Relaxed crystal structures

Cd(H2PO3)2·H2O (P-1), relaxed in r2SCAN+rVV10:
{"group": "P-1", "cell": {"a": 6.739, "b": 7.369, "c": 7.902, "alpha": 113.59, "beta": 111, "gamma": 94.9}, "sites": [["Cd", "2i", 0.0706, 0.2651, 0.3712], ["H", "2i", 0.1368, 0.8435, 0.0646], ["H", "2i", 0.1357, 0.4377, 0.9404], ["H", "2i", 0.31, 0.7698, 0.9758], ["H", "2i", 0.3714, 0.9501, 0.5994], ["H", "2i", 0.3944, 0.2551, 0.1264], ["H", "2i", 0.4841, 0.3104, 0.6987], ["P", "2i", 0.188, 0.2582, 0.8401], ["P", "2i", 0.3888, 0.7477, 0.5311], ["O", "2i", -0.0018, 0.0799, 0.7678], ["O", "2i", 0.1577, 0.7758, 0.9397], ["O", "2i", 0.1908, 0.6217, 0.5213], ["O", "2i", 0.2508, 0.2716, 0.6788], ["O", "2i", 0.3686, 0.6744, 0.3094], ["O", "2i", 0.3888, 0.2529, 0.3262], ["O", "2i", 0.4083, 0.2571, 0.0043]]}

Cd3Mo(H2PO3)8·4H2O (P1), relaxed in r2SCAN+rVV10:
{"group": "P1", "cell": {"a": 8.329, "b": 8.44, "c": 9.478, "alpha": 94.97, "beta": 90.15, "gamma": 78.16}, "sites": [["Mo", "1a", 0.0913, 0.2804, 0.0303], ["Cd", "1a", 0.4116, 0.2188, 0.4839], ["Cd", "1a", 0.5868, 0.7846, 0.5136], ["Cd", "1a", 0.9178, 0.7246, 0.9866], ["H", "1a", 0.6789, 0.3893, 0.5415], ["H", "1a", 0.8343, 0.1196, 0.959], ["H", "1a", 0.3192, 0.6121, 0.1726], ["H", "1a", 0.174, 0.8871, 0.3207], ["H", "1a", 0.2662, 0.7166, 0.9435], ["H", "1a", 0.2393, 0.7797, 0.5481], ["H", "1a", 0.0155, 0.5849, 0.6583], ["H", "1a", 0.5384, 0.904, 0.8503], ["H", "1a", 0.1538, 0.9772, 0.7405], ["H", "1a", 0.3721, 0.5009, 0.7673], ["H", "1a", 0.4404, 0.2536, 0.945], ["H", "1a", 0.0614, 0.2396, 0.558], ["H", "1a", 0.1915, 0.8858, 0.025], ["H", "1a", 0.3164, 0.6156, 0.4558], ["H", "1a", 0.8303, 0.1175, 0.6798], ["H", "1a", 0.6875, 0.3821, 0.8188], ["H", "1a", 0.7568, 0.2241, 0.4485], ["H", "1a", 0.7515, 0.2835, 0.0534], ["H", "1a", 0.5067, 0.0861, 0.1288], ["H", "1a", 0.9793, 0.418, 0.3604], ["H", "1a", 0.6308, 0.4942, 0.2359], ["H", "1a", 0.8597, 0.0104, 0.2643], ["H", "1a", 0.9332, 0.7594, 0.4771], ["H", "1a", 0.5688, 0.7382, 0.0451], ["P", "1a", 0.384, 0.4502, 0.1934], ["P", "1a", 0.1083, 0.0512, 0.3097], ["P", "1a", 0.0906, 0.4386, 0.7114], ["P", "1a", 0.4385, 0.0397, 0.798], ["P", "1a", 0.8948, 0.9562, 0.7029], ["P", "1a", 0.6205, 0.545, 0.8033], ["P", "1a", 0.5831, 0.9476, 0.1927], ["P", "1a", 0.9111, 0.5683, 0.3103], ["O", "1a", 0.861, 0.9383, 0.857], ["O", "1a", 0.6542, 0.5751, 0.6528], ["O", "1a", 0.174, 0.776, 0.0022], ["O", "1a", 0.337, 0.7197, 0.4969], ["O", "1a", 0.0534, 0.4639, 0.8703], ["O", "1a", 0.4714, 0.0238, 0.6391], ["O", "1a", 0.3272, 0.3403, 0.0758], ["O", "1a", 0.1671, 0.1547, 0.4295], ["O", "1a", 0.0011, 0.3059, 0.6433], ["O", "1a", 0.5078, 0.1887, 0.8645], ["O", "1a", 0.2626, 0.0503, 0.8423], ["O", "1a", 0.2709, 0.3991, 0.6683], ["O", "1a", 0.0846, 0.9227, 0.6688], ["O", "1a", 0.4298, 0.5688, 0.8354], ["O", "1a", 0.342, 0.4235, 0.3429], ["O", "1a", 0.1491, 0.0839, 0.1606], ["O", "1a", 0.6608, 0.283, 0.5026], ["O", "1a", 0.8486, 0.2278, 0.9991], ["O", "1a", 0.5382, 0.9796, 0.3491], ["O", "1a", 0.9578, 0.5553, 0.1554], ["O", "1a", 0.8268, 0.8445, 0.5957], ["O", "1a", 0.6815, 0.6514, 0.9199], ["O", "1a", 0.5035, 0.8062, 0.1269], ["O", "1a", 0.9983, 0.6944, 0.3925], ["O", "1a", 0.7271, 0.6038, 0.3421], ["O", "1a", 0.7659, 0.9143, 0.1586], ["O", "1a", 0.5763, 0.4239, 0.1677], ["O", "1a", 0.917, 0.0765, 0.3354]]}

Cd3Pt(H2PO3)8·4H2O (P1), relaxed in r2SCAN+rVV10:
{"group": "P1", "cell": {"a": 8.319, "b": 8.386, "c": 9.51, "alpha": 95.24, "beta": 89.13, "gamma": 76.9}, "sites": [["Pt", "1a", 0.0945, 0.2861, 0.0201], ["Cd", "1a", 0.4091, 0.2168, 0.4833], ["Cd", "1a", 0.5875, 0.7824, 0.5165], ["Cd", "1a", 0.9117, 0.7189, 0.9839], ["H", "1a", 0.6751, 0.3872, 0.5431], ["H", "1a", 0.839, 0.1162, 0.9534], ["H", "1a", 0.3247, 0.619, 0.1805], ["H", "1a", 0.1729, 0.8845, 0.3157], ["H", "1a", 0.2569, 0.7195, 0.948], ["H", "1a", 0.2416, 0.7821, 0.5495], ["H", "1a", 0.0062, 0.5869, 0.6425], ["H", "1a", 0.4992, 0.9092, 0.8612], ["H", "1a", 0.1345, 0.9914, 0.7402], ["H", "1a", 0.3651, 0.509, 0.762], ["H", "1a", 0.4384, 0.2625, 0.9473], ["H", "1a", 0.0608, 0.2372, 0.5535], ["H", "1a", 0.1791, 0.8885, 0.0392], ["H", "1a", 0.3179, 0.6144, 0.4551], ["H", "1a", 0.8183, 0.121, 0.6815], ["H", "1a", 0.6774, 0.3798, 0.8176], ["H", "1a", 0.7535, 0.2221, 0.4456], ["H", "1a", 0.7599, 0.2812, 0.0504], ["H", "1a", 0.5051, 0.0882, 0.1363], ["H", "1a", 0.9943, 0.4099, 0.3624], ["H", "1a", 0.6362, 0.4891, 0.2399], ["H", "1a", 0.8623, 0.0133, 0.257], ["H", "1a", 0.9363, 0.7618, 0.4535], ["H", "1a", 0.5645, 0.7366, 0.0481], ["P", "1a", 0.388, 0.4529, 0.1947], ["P", "1a", 0.1108, 0.0511, 0.3018], ["P", "1a", 0.0854, 0.4438, 0.7014], ["P", "1a", 0.4154, 0.0511, 0.8035], ["P", "1a", 0.8858, 0.956, 0.6968], ["P", "1a", 0.6139, 0.5457, 0.8032], ["P", "1a", 0.5837, 0.946, 0.1963], ["P", "1a", 0.9166, 0.5535, 0.3043], ["O", "1a", 0.8462, 0.9271, 0.8465], ["O", "1a", 0.657, 0.5752, 0.6545], ["O", "1a", 0.1621, 0.7794, 0.0071], ["O", "1a", 0.3375, 0.7206, 0.4926], ["O", "1a", 0.0469, 0.4782, 0.8596], ["O", "1a", 0.4482, 0.0199, 0.6446], ["O", "1a", 0.3347, 0.3493, 0.0723], ["O", "1a", 0.1657, 0.1547, 0.4224], ["O", "1a", 0.0016, 0.3048, 0.6408], ["O", "1a", 0.4982, 0.1917, 0.8611], ["O", "1a", 0.2335, 0.0851, 0.8492], ["O", "1a", 0.2679, 0.4051, 0.6589], ["O", "1a", 0.079, 0.9277, 0.6683], ["O", "1a", 0.42, 0.5774, 0.83], ["O", "1a", 0.3404, 0.4219, 0.3416], ["O", "1a", 0.1602, 0.0781, 0.1535], ["O", "1a", 0.6582, 0.2798, 0.5051], ["O", "1a", 0.8476, 0.2298, 0.9808], ["O", "1a", 0.5435, 0.9775, 0.3541], ["O", "1a", 0.9569, 0.5242, 0.1461], ["O", "1a", 0.8289, 0.8493, 0.5794], ["O", "1a", 0.6712, 0.6505, 0.9218], ["O", "1a", 0.5027, 0.8057, 0.1342], ["O", "1a", 0.9991, 0.6923, 0.3681], ["O", "1a", 0.733, 0.5923, 0.3435], ["O", "1a", 0.7672, 0.909, 0.1566], ["O", "1a", 0.5823, 0.4208, 0.1707], ["O", "1a", 0.9165, 0.0838, 0.3244]]}

Cd3Nb(H2PO3)8·4H2O (P1), relaxed in r2SCAN+rVV10:
{"group": "P1", "cell": {"a": 8.344, "b": 8.402, "c": 9.485, "alpha": 95.47, "beta": 89.15, "gamma": 77.06}, "sites": [["Nb", "1a", 0.0901, 0.2849, 0.019], ["Cd", "1a", 0.4098, 0.2165, 0.4841], ["Cd", "1a", 0.589, 0.7825, 0.5174], ["Cd", "1a", 0.9109, 0.72, 0.9835], ["H", "1a", 0.6771, 0.3856, 0.5422], ["H", "1a", 0.8236, 0.1152, 0.9539], ["H", "1a", 0.3208, 0.6203, 0.183], ["H", "1a", 0.1794, 0.8818, 0.3163], ["H", "1a", 0.2574, 0.7184, 0.9481], ["H", "1a", 0.2437, 0.7805, 0.5518], ["H", "1a", 0.01, 0.5892, 0.643], ["H", "1a", 0.5008, 0.9082, 0.8623], ["H", "1a", 0.1355, 0.9889, 0.7435], ["H", "1a", 0.3667, 0.5066, 0.7624], ["H", "1a", 0.439, 0.2627, 0.9489], ["H", "1a", 0.0622, 0.2389, 0.55], ["H", "1a", 0.1786, 0.887, 0.0401], ["H", "1a", 0.3208, 0.613, 0.457], ["H", "1a", 0.8231, 0.1208, 0.6818], ["H", "1a", 0.6798, 0.3795, 0.8171], ["H", "1a", 0.7555, 0.218, 0.4481], ["H", "1a", 0.7455, 0.2817, 0.0485], ["H", "1a", 0.5077, 0.089, 0.1382], ["H", "1a", 0.9899, 0.4104, 0.3619], ["H", "1a", 0.6336, 0.4918, 0.2366], ["H", "1a", 0.8649, 0.0079, 0.2616], ["H", "1a", 0.9374, 0.7619, 0.4497], ["H", "1a", 0.5631, 0.7375, 0.0482], ["P", "1a", 0.3856, 0.4544, 0.1949], ["P", "1a", 0.1129, 0.047, 0.3031], ["P", "1a", 0.0853, 0.445, 0.7008], ["P", "1a", 0.4176, 0.0503, 0.8058], ["P", "1a", 0.8869, 0.9554, 0.6965], ["P", "1a", 0.6151, 0.545, 0.8035], ["P", "1a", 0.5838, 0.9459, 0.1973], ["P", "1a", 0.9144, 0.553, 0.3022], ["O", "1a", 0.8422, 0.9261, 0.845], ["O", "1a", 0.6577, 0.5752, 0.6546], ["O", "1a", 0.1612, 0.7789, 0.0048], ["O", "1a", 0.3397, 0.7194, 0.4952], ["O", "1a", 0.0447, 0.4766, 0.8592], ["O", "1a", 0.4493, 0.02, 0.6463], ["O", "1a", 0.3293, 0.3519, 0.0732], ["O", "1a", 0.1682, 0.1526, 0.4228], ["O", "1a", 0.0007, 0.3082, 0.6363], ["O", "1a", 0.5014, 0.1903, 0.8648], ["O", "1a", 0.2371, 0.0857, 0.8537], ["O", "1a", 0.2681, 0.4041, 0.6605], ["O", "1a", 0.0804, 0.9253, 0.6715], ["O", "1a", 0.4221, 0.5745, 0.8309], ["O", "1a", 0.3431, 0.4219, 0.343], ["O", "1a", 0.1549, 0.0769, 0.154], ["O", "1a", 0.6591, 0.2785, 0.5047], ["O", "1a", 0.8414, 0.2226, 0.9909], ["O", "1a", 0.5432, 0.977, 0.3554], ["O", "1a", 0.9552, 0.5206, 0.1437], ["O", "1a", 0.831, 0.8503, 0.5767], ["O", "1a", 0.6714, 0.65, 0.9229], ["O", "1a", 0.5001, 0.8082, 0.1332], ["O", "1a", 0.9988, 0.6913, 0.3642], ["O", "1a", 0.7313, 0.5943, 0.341], ["O", "1a", 0.7667, 0.9067, 0.1578], ["O", "1a", 0.5784, 0.4249, 0.1671], ["O", "1a", 0.9202, 0.0748, 0.331]]}

Cd3Re(H2PO3)8·4H2O (P1), relaxed in r2SCAN:
{"group": "P1", "cell": {"a": 8.422, "b": 8.485, "c": 9.427, "alpha": 95.87, "beta": 88.39, "gamma": 78.06}, "sites": [["Re", "1a", 0.0961, 0.2902, 0.0205], ["Cd", "1a", 0.4059, 0.2145, 0.4861], ["Cd", "1a", 0.5891, 0.7844, 0.5188], ["Cd", "1a", 0.9121, 0.7204, 0.9869], ["H", "1a", 0.6673, 0.3852, 0.5414], ["H", "1a", 0.8513, 0.124, 0.9511], ["H", "1a", 0.3082, 0.612, 0.1811], ["H", "1a", 0.1727, 0.8981, 0.3055], ["H", "1a", 0.2578, 0.7212, 0.9523], ["H", "1a", 0.2442, 0.787, 0.5466], ["H", "1a", 0.0202, 0.5826, 0.6608], ["H", "1a", 0.4935, 0.9074, 0.8623], ["H", "1a", 0.1331, 0.9932, 0.7436], ["H", "1a", 0.3692, 0.5008, 0.7737], ["H", "1a", 0.4407, 0.2556, 0.9527], ["H", "1a", 0.059, 0.2429, 0.556], ["H", "1a", 0.1768, 0.8945, 0.0298], ["H", "1a", 0.3208, 0.6183, 0.4565], ["H", "1a", 0.8204, 0.1133, 0.6796], ["H", "1a", 0.6802, 0.3853, 0.8166], ["H", "1a", 0.7486, 0.2204, 0.4473], ["H", "1a", 0.771, 0.2935, 0.0398], ["H", "1a", 0.5178, 0.0863, 0.1399], ["H", "1a", 0.9733, 0.4091, 0.3628], ["H", "1a", 0.6236, 0.4976, 0.2285], ["H", "1a", 0.8645, 0.0131, 0.2593], ["H", "1a", 0.9389, 0.7505, 0.4521], ["H", "1a", 0.5645, 0.7418, 0.0467], ["P", "1a", 0.3805, 0.4514, 0.1947], ["P", "1a", 0.1078, 0.0617, 0.2969], ["P", "1a", 0.091, 0.4377, 0.7142], ["P", "1a", 0.4133, 0.049, 0.8094], ["P", "1a", 0.8893, 0.9539, 0.7002], ["P", "1a", 0.6131, 0.5471, 0.8031], ["P", "1a", 0.5873, 0.9453, 0.1995], ["P", "1a", 0.9078, 0.5487, 0.3004], ["O", "1a", 0.8529, 0.9336, 0.8543], ["O", "1a", 0.6459, 0.5738, 0.6502], ["O", "1a", 0.1616, 0.7838, 0.0064], ["O", "1a", 0.3386, 0.726, 0.4892], ["O", "1a", 0.0482, 0.4714, 0.8748], ["O", "1a", 0.442, 0.0184, 0.648], ["O", "1a", 0.3271, 0.3411, 0.0754], ["O", "1a", 0.1624, 0.1642, 0.4195], ["O", "1a", 0.0025, 0.3062, 0.6469], ["O", "1a", 0.5025, 0.1847, 0.8675], ["O", "1a", 0.2359, 0.0851, 0.8625], ["O", "1a", 0.271, 0.3962, 0.6718], ["O", "1a", 0.0794, 0.9321, 0.669], ["O", "1a", 0.4242, 0.5704, 0.8403], ["O", "1a", 0.3472, 0.4208, 0.3461], ["O", "1a", 0.1521, 0.0912, 0.1465], ["O", "1a", 0.6546, 0.2755, 0.5082], ["O", "1a", 0.8662, 0.2341, 0.9825], ["O", "1a", 0.5429, 0.9777, 0.3584], ["O", "1a", 0.9529, 0.5136, 0.1412], ["O", "1a", 0.8338, 0.8399, 0.5871], ["O", "1a", 0.6729, 0.6561, 0.9173], ["O", "1a", 0.5028, 0.8099, 0.1333], ["O", "1a", 0.9962, 0.6836, 0.3639], ["O", "1a", 0.726, 0.5968, 0.3368], ["O", "1a", 0.7689, 0.9053, 0.162], ["O", "1a", 0.569, 0.4317, 0.1584], ["O", "1a", 0.9176, 0.0853, 0.3258]]}

AgCd3(H2PO3)8·4H2O (P1), relaxed in r2SCAN+rVV10:
{"group": "P1", "cell": {"a": 8.315, "b": 8.402, "c": 9.495, "alpha": 94.87, "beta": 89.96, "gamma": 77.59}, "sites": [["Ag", "1a", 0.0948, 0.2833, 0.0283], ["Cd", "1a", 0.4087, 0.2187, 0.4822], ["Cd", "1a", 0.5837, 0.7842, 0.5146], ["Cd", "1a", 0.9161, 0.7188, 0.9868], ["H", "1a", 0.6747, 0.3887, 0.5424], ["H", "1a", 0.8459, 0.118, 0.9576], ["H", "1a", 0.3211, 0.6148, 0.1731], ["H", "1a", 0.1671, 0.8881, 0.3173], ["H", "1a", 0.2622, 0.7173, 0.9454], ["H", "1a", 0.2364, 0.7826, 0.5479], ["H", "1a", 0.0076, 0.5845, 0.6525], ["H", "1a", 0.5174, 0.9052, 0.8527], ["H", "1a", 0.1445, 0.9856, 0.7392], ["H", "1a", 0.3676, 0.5046, 0.765], ["H", "1a", 0.4394, 0.2564, 0.9436], ["H", "1a", 0.0589, 0.2377, 0.5581], ["H", "1a", 0.1864, 0.8866, 0.0305], ["H", "1a", 0.3121, 0.6176, 0.4543], ["H", "1a", 0.8212, 0.1191, 0.6822], ["H", "1a", 0.6823, 0.3805, 0.8194], ["H", "1a", 0.7524, 0.2261, 0.4445], ["H", "1a", 0.7656, 0.2798, 0.0563], ["H", "1a", 0.5052, 0.0869, 0.1291], ["H", "1a", 0.9827, 0.4193, 0.3678], ["H", "1a", 0.6314, 0.4928, 0.2394], ["H", "1a", 0.8573, 0.0145, 0.2563], ["H", "1a", 0.9299, 0.7634, 0.4701], ["H", "1a", 0.5668, 0.7376, 0.045], ["P", "1a", 0.3844, 0.4511, 0.1933], ["P", "1a", 0.106, 0.0544, 0.3044], ["P", "1a", 0.0879, 0.4396, 0.7079], ["P", "1a", 0.4251, 0.0452, 0.7979], ["P", "1a", 0.8893, 0.9564, 0.7027], ["P", "1a", 0.6164, 0.5447, 0.8031], ["P", "1a", 0.5822, 0.9471, 0.1927], ["P", "1a", 0.91, 0.5651, 0.3102], ["O", "1a", 0.8575, 0.9344, 0.8561], ["O", "1a", 0.6522, 0.574, 0.6528], ["O", "1a", 0.1695, 0.7767, 0.0046], ["O", "1a", 0.3323, 0.7231, 0.4925], ["O", "1a", 0.053, 0.4695, 0.8667], ["O", "1a", 0.4593, 0.0226, 0.6391], ["O", "1a", 0.3312, 0.3422, 0.0733], ["O", "1a", 0.163, 0.1568, 0.4249], ["O", "1a", 0.001, 0.303, 0.6449], ["O", "1a", 0.5028, 0.1895, 0.8607], ["O", "1a", 0.2465, 0.0682, 0.8416], ["O", "1a", 0.2683, 0.4027, 0.6626], ["O", "1a", 0.0798, 0.9262, 0.668], ["O", "1a", 0.4242, 0.5722, 0.8334], ["O", "1a", 0.3368, 0.424, 0.3412], ["O", "1a", 0.1567, 0.0807, 0.1557], ["O", "1a", 0.6584, 0.2813, 0.5038], ["O", "1a", 0.8529, 0.2321, 0.9873], ["O", "1a", 0.5384, 0.9794, 0.3493], ["O", "1a", 0.9549, 0.5424, 0.1548], ["O", "1a", 0.8241, 0.8454, 0.5934], ["O", "1a", 0.6768, 0.6513, 0.9193], ["O", "1a", 0.5027, 0.8054, 0.1284], ["O", "1a", 0.993, 0.6996, 0.3838], ["O", "1a", 0.7257, 0.6005, 0.3438], ["O", "1a", 0.7657, 0.9121, 0.1575], ["O", "1a", 0.5781, 0.4212, 0.1714], ["O", "1a", 0.9127, 0.0866, 0.3236]]}

Cd3Pd(H2PO3)8·4H2O (P1), relaxed in r2SCAN+rVV10:
{"group": "P1", "cell": {"a": 8.316, "b": 8.349, "c": 9.528, "alpha": 95.32, "beta": 89.14, "gamma": 76.7}, "sites": [["Pd", "1a", 0.096, 0.2866, 0.0183], ["Cd", "1a", 0.4095, 0.2171, 0.4834], ["Cd", "1a", 0.5882, 0.7818, 0.5166], ["Cd", "1a", 0.9126, 0.7161, 0.985], ["H", "1a", 0.6763, 0.3867, 0.5439], ["H", "1a", 0.8412, 0.1146, 0.9532], ["H", "1a", 0.3245, 0.6209, 0.1815], ["H", "1a", 0.1759, 0.8829, 0.311], ["H", "1a", 0.2567, 0.7215, 0.949], ["H", "1a", 0.2422, 0.7828, 0.5497], ["H", "1a", 0.0041, 0.5887, 0.6455], ["H", "1a", 0.4941, 0.9092, 0.8624], ["H", "1a", 0.1328, 0.9934, 0.7405], ["H", "1a", 0.3646, 0.5107, 0.7614], ["H", "1a", 0.4381, 0.2637, 0.9483], ["H", "1a", 0.0621, 0.2359, 0.5532], ["H", "1a", 0.1771, 0.8918, 0.0393], ["H", "1a", 0.3181, 0.6145, 0.4545], ["H", "1a", 0.8172, 0.1212, 0.6836], ["H", "1a", 0.6766, 0.3777, 0.8169], ["H", "1a", 0.7545, 0.2204, 0.4465], ["H", "1a", 0.7626, 0.2817, 0.0477], ["H", "1a", 0.5067, 0.0901, 0.138], ["H", "1a", 0.9947, 0.408, 0.365], ["H", "1a", 0.636, 0.4876, 0.2385], ["H", "1a", 0.8635, 0.0116, 0.2582], ["H", "1a", 0.9371, 0.7614, 0.4514], ["H", "1a", 0.5644, 0.7366, 0.0483], ["P", "1a", 0.3871, 0.4533, 0.194], ["P", "1a", 0.1117, 0.0511, 0.3014], ["P", "1a", 0.0853, 0.4439, 0.7018], ["P", "1a", 0.4136, 0.0529, 0.8043], ["P", "1a", 0.8853, 0.9549, 0.6971], ["P", "1a", 0.614, 0.545, 0.8036], ["P", "1a", 0.5845, 0.9462, 0.1968], ["P", "1a", 0.9174, 0.5506, 0.3044], ["O", "1a", 0.8452, 0.9234, 0.8456], ["O", "1a", 0.658, 0.5753, 0.6557], ["O", "1a", 0.1611, 0.7819, 0.0073], ["O", "1a", 0.3379, 0.7211, 0.4921], ["O", "1a", 0.0492, 0.4752, 0.8601], ["O", "1a", 0.4476, 0.0203, 0.6458], ["O", "1a", 0.3319, 0.3513, 0.0717], ["O", "1a", 0.1673, 0.1517, 0.4238], ["O", "1a", 0.002, 0.3047, 0.64], ["O", "1a", 0.499, 0.1917, 0.8627], ["O", "1a", 0.231, 0.0918, 0.8492], ["O", "1a", 0.2677, 0.4068, 0.6579], ["O", "1a", 0.0789, 0.9275, 0.6694], ["O", "1a", 0.4197, 0.5786, 0.8299], ["O", "1a", 0.3404, 0.4214, 0.3406], ["O", "1a", 0.1577, 0.0843, 0.1546], ["O", "1a", 0.6588, 0.2793, 0.5054], ["O", "1a", 0.8524, 0.2277, 0.9808], ["O", "1a", 0.5447, 0.977, 0.3544], ["O", "1a", 0.959, 0.5175, 0.1467], ["O", "1a", 0.8296, 0.8492, 0.5781], ["O", "1a", 0.6718, 0.6484, 0.9231], ["O", "1a", 0.502, 0.807, 0.1338], ["O", "1a", 0.9995, 0.6912, 0.366], ["O", "1a", 0.7334, 0.5909, 0.3427], ["O", "1a", 0.7683, 0.9073, 0.1568], ["O", "1a", 0.5816, 0.42, 0.1692], ["O", "1a", 0.9176, 0.0816, 0.3261]]}

Cd3Ta(H2PO3)8·4H2O (P1), relaxed in r2SCAN+rVV10:
{"group": "P1", "cell": {"a": 8.35, "b": 8.438, "c": 9.399, "alpha": 95.56, "beta": 88.95, "gamma": 77.43}, "sites": [["Ta", "1a", 0.0874, 0.2851, 0.0266], ["Cd", "1a", 0.4102, 0.2161, 0.4847], ["Cd", "1a", 0.589, 0.7838, 0.5195], ["Cd", "1a", 0.9127, 0.7217, 0.9821], ["H", "1a", 0.6775, 0.3848, 0.5387], ["H", "1a", 0.824, 0.1199, 0.9582], ["H", "1a", 0.3134, 0.6195, 0.1827], ["H", "1a", 0.1819, 0.8839, 0.316], ["H", "1a", 0.2622, 0.7142, 0.9454], ["H", "1a", 0.2425, 0.7842, 0.5543], ["H", "1a", 0.015, 0.5876, 0.6499], ["H", "1a", 0.4996, 0.9116, 0.8672], ["H", "1a", 0.1336, 0.995, 0.7459], ["H", "1a", 0.3701, 0.5001, 0.7654], ["H", "1a", 0.4407, 0.2646, 0.9509], ["H", "1a", 0.0623, 0.2409, 0.5485], ["H", "1a", 0.1826, 0.8845, 0.0349], ["H", "1a", 0.3194, 0.6157, 0.4608], ["H", "1a", 0.8205, 0.1215, 0.68], ["H", "1a", 0.6865, 0.3807, 0.8181], ["H", "1a", 0.7569, 0.2169, 0.4454], ["H", "1a", 0.7434, 0.2856, 0.0537], ["H", "1a", 0.5099, 0.0871, 0.1378], ["H", "1a", 0.985, 0.4124, 0.3621], ["H", "1a", 0.629, 0.4971, 0.2347], ["H", "1a", 0.8662, 0.0053, 0.2609], ["H", "1a", 0.9383, 0.761, 0.4492], ["H", "1a", 0.564, 0.7378, 0.0473], ["P", "1a", 0.3817, 0.4557, 0.1962], ["P", "1a", 0.114, 0.0471, 0.3006], ["P", "1a", 0.0874, 0.4418, 0.7053], ["P", "1a", 0.4181, 0.0529, 0.8101], ["P", "1a", 0.8867, 0.9586, 0.6979], ["P", "1a", 0.6178, 0.5438, 0.8029], ["P", "1a", 0.5844, 0.945, 0.1976], ["P", "1a", 0.9118, 0.5535, 0.3011], ["O", "1a", 0.8431, 0.9324, 0.8491], ["O", "1a", 0.6569, 0.5725, 0.6513], ["O", "1a", 0.1643, 0.7773, -0.0016], ["O", "1a", 0.3386, 0.7219, 0.4985], ["O", "1a", 0.0452, 0.471, 0.8652], ["O", "1a", 0.4478, 0.0205, 0.649], ["O", "1a", 0.3261, 0.3498, 0.0751], ["O", "1a", 0.1686, 0.156, 0.4191], ["O", "1a", 0.001, 0.3085, 0.6363], ["O", "1a", 0.5048, 0.1915, 0.8675], ["O", "1a", 0.2382, 0.0911, 0.8607], ["O", "1a", 0.27, 0.3999, 0.665], ["O", "1a", 0.0797, 0.9324, 0.6722], ["O", "1a", 0.4263, 0.5683, 0.8338], ["O", "1a", 0.343, 0.4248, 0.347], ["O", "1a", 0.1563, 0.072, 0.1482], ["O", "1a", 0.66, 0.2776, 0.5014], ["O", "1a", 0.8406, 0.2271, 0.997], ["O", "1a", 0.5426, 0.9768, 0.3572], ["O", "1a", 0.953, 0.5209, 0.1406], ["O", "1a", 0.8329, 0.8489, 0.5796], ["O", "1a", 0.673, 0.6531, 0.9205], ["O", "1a", 0.5002, 0.8078, 0.1329], ["O", "1a", 0.9978, 0.6914, 0.362], ["O", "1a", 0.7286, 0.5969, 0.339], ["O", "1a", 0.7671, 0.9057, 0.1586], ["O", "1a", 0.5731, 0.4305, 0.1647], ["O", "1a", 0.9222, 0.0726, 0.3302]]}

Cd3W(H2PO3)8·4H2O (P1), relaxed in r2SCAN+rVV10:
{"group": "P1", "cell": {"a": 8.32, "b": 8.484, "c": 9.317, "alpha": 95.23, "beta": 88.41, "gamma": 77.95}, "sites": [["W", "1a", 0.0928, 0.288, 0.0253], ["Cd", "1a", 0.4086, 0.2138, 0.4891], ["Cd", "1a", 0.5896, 0.7812, 0.519], ["Cd", "1a", 0.914, 0.7255, 0.986], ["H", "1a", 0.6728, 0.3859, 0.5402], ["H", "1a", 0.8422, 0.1209, 0.9505], ["H", "1a", 0.3139, 0.6153, 0.1811], ["H", "1a", 0.1752, 0.8932, 0.3167], ["H", "1a", 0.2648, 0.718, 0.9474], ["H", "1a", 0.2419, 0.7843, 0.5518], ["H", "1a", 0.0197, 0.5801, 0.6542], ["H", "1a", 0.5054, 0.9094, 0.8714], ["H", "1a", 0.1349, 0.9942, 0.7443], ["H", "1a", 0.3691, 0.4955, 0.7714], ["H", "1a", 0.4438, 0.2615, 0.9491], ["H", "1a", 0.0579, 0.2408, 0.556], ["H", "1a", 0.1884, 0.8891, 0.0339], ["H", "1a", 0.318, 0.6151, 0.4607], ["H", "1a", 0.8188, 0.116, 0.6701], ["H", "1a", 0.6865, 0.3845, 0.8227], ["H", "1a", 0.7535, 0.2212, 0.444], ["H", "1a", 0.7611, 0.2842, 0.0492], ["H", "1a", 0.5057, 0.0857, 0.1388], ["H", "1a", 0.9844, 0.4112, 0.3689], ["H", "1a", 0.6297, 0.4926, 0.2308], ["H", "1a", 0.8624, 0.0119, 0.2594], ["H", "1a", 0.9414, 0.7544, 0.4489], ["H", "1a", 0.5641, 0.739, 0.0489], ["P", "1a", 0.3811, 0.4532, 0.1964], ["P", "1a", 0.1103, 0.0558, 0.301], ["P", "1a", 0.0877, 0.4364, 0.7137], ["P", "1a", 0.42, 0.0481, 0.8147], ["P", "1a", 0.8882, 0.9577, 0.6962], ["P", "1a", 0.6159, 0.545, 0.8049], ["P", "1a", 0.5826, 0.946, 0.1996], ["P", "1a", 0.9141, 0.5477, 0.3019], ["O", "1a", 0.8478, 0.9403, 0.8522], ["O", "1a", 0.6536, 0.5704, 0.6503], ["O", "1a", 0.169, 0.7812, 0.0037], ["O", "1a", 0.338, 0.7211, 0.496], ["O", "1a", 0.0414, 0.4739, 0.8747], ["O", "1a", 0.4457, 0.0151, 0.6518], ["O", "1a", 0.3233, 0.3475, 0.0753], ["O", "1a", 0.1642, 0.162, 0.4219], ["O", "1a", -0.0017, 0.3051, 0.6464], ["O", "1a", 0.5083, 0.1875, 0.8673], ["O", "1a", 0.2413, 0.0839, 0.8708], ["O", "1a", 0.271, 0.3923, 0.6737], ["O", "1a", 0.0816, 0.9351, 0.6681], ["O", "1a", 0.4245, 0.5659, 0.8384], ["O", "1a", 0.3436, 0.4227, 0.3491], ["O", "1a", 0.1587, 0.079, 0.1474], ["O", "1a", 0.6577, 0.2778, 0.5042], ["O", "1a", 0.8561, 0.2306, 0.9867], ["O", "1a", 0.5409, 0.9772, 0.3608], ["O", "1a", 0.9595, 0.5128, 0.1403], ["O", "1a", 0.836, 0.8404, 0.5836], ["O", "1a", 0.6704, 0.658, 0.9197], ["O", "1a", 0.5011, 0.8067, 0.1368], ["O", "1a", 0.9994, 0.6876, 0.3598], ["O", "1a", 0.7295, 0.5922, 0.3366], ["O", "1a", 0.7656, 0.9117, 0.1596], ["O", "1a", 0.573, 0.4264, 0.161], ["O", "1a", 0.9176, 0.0811, 0.3283]]}
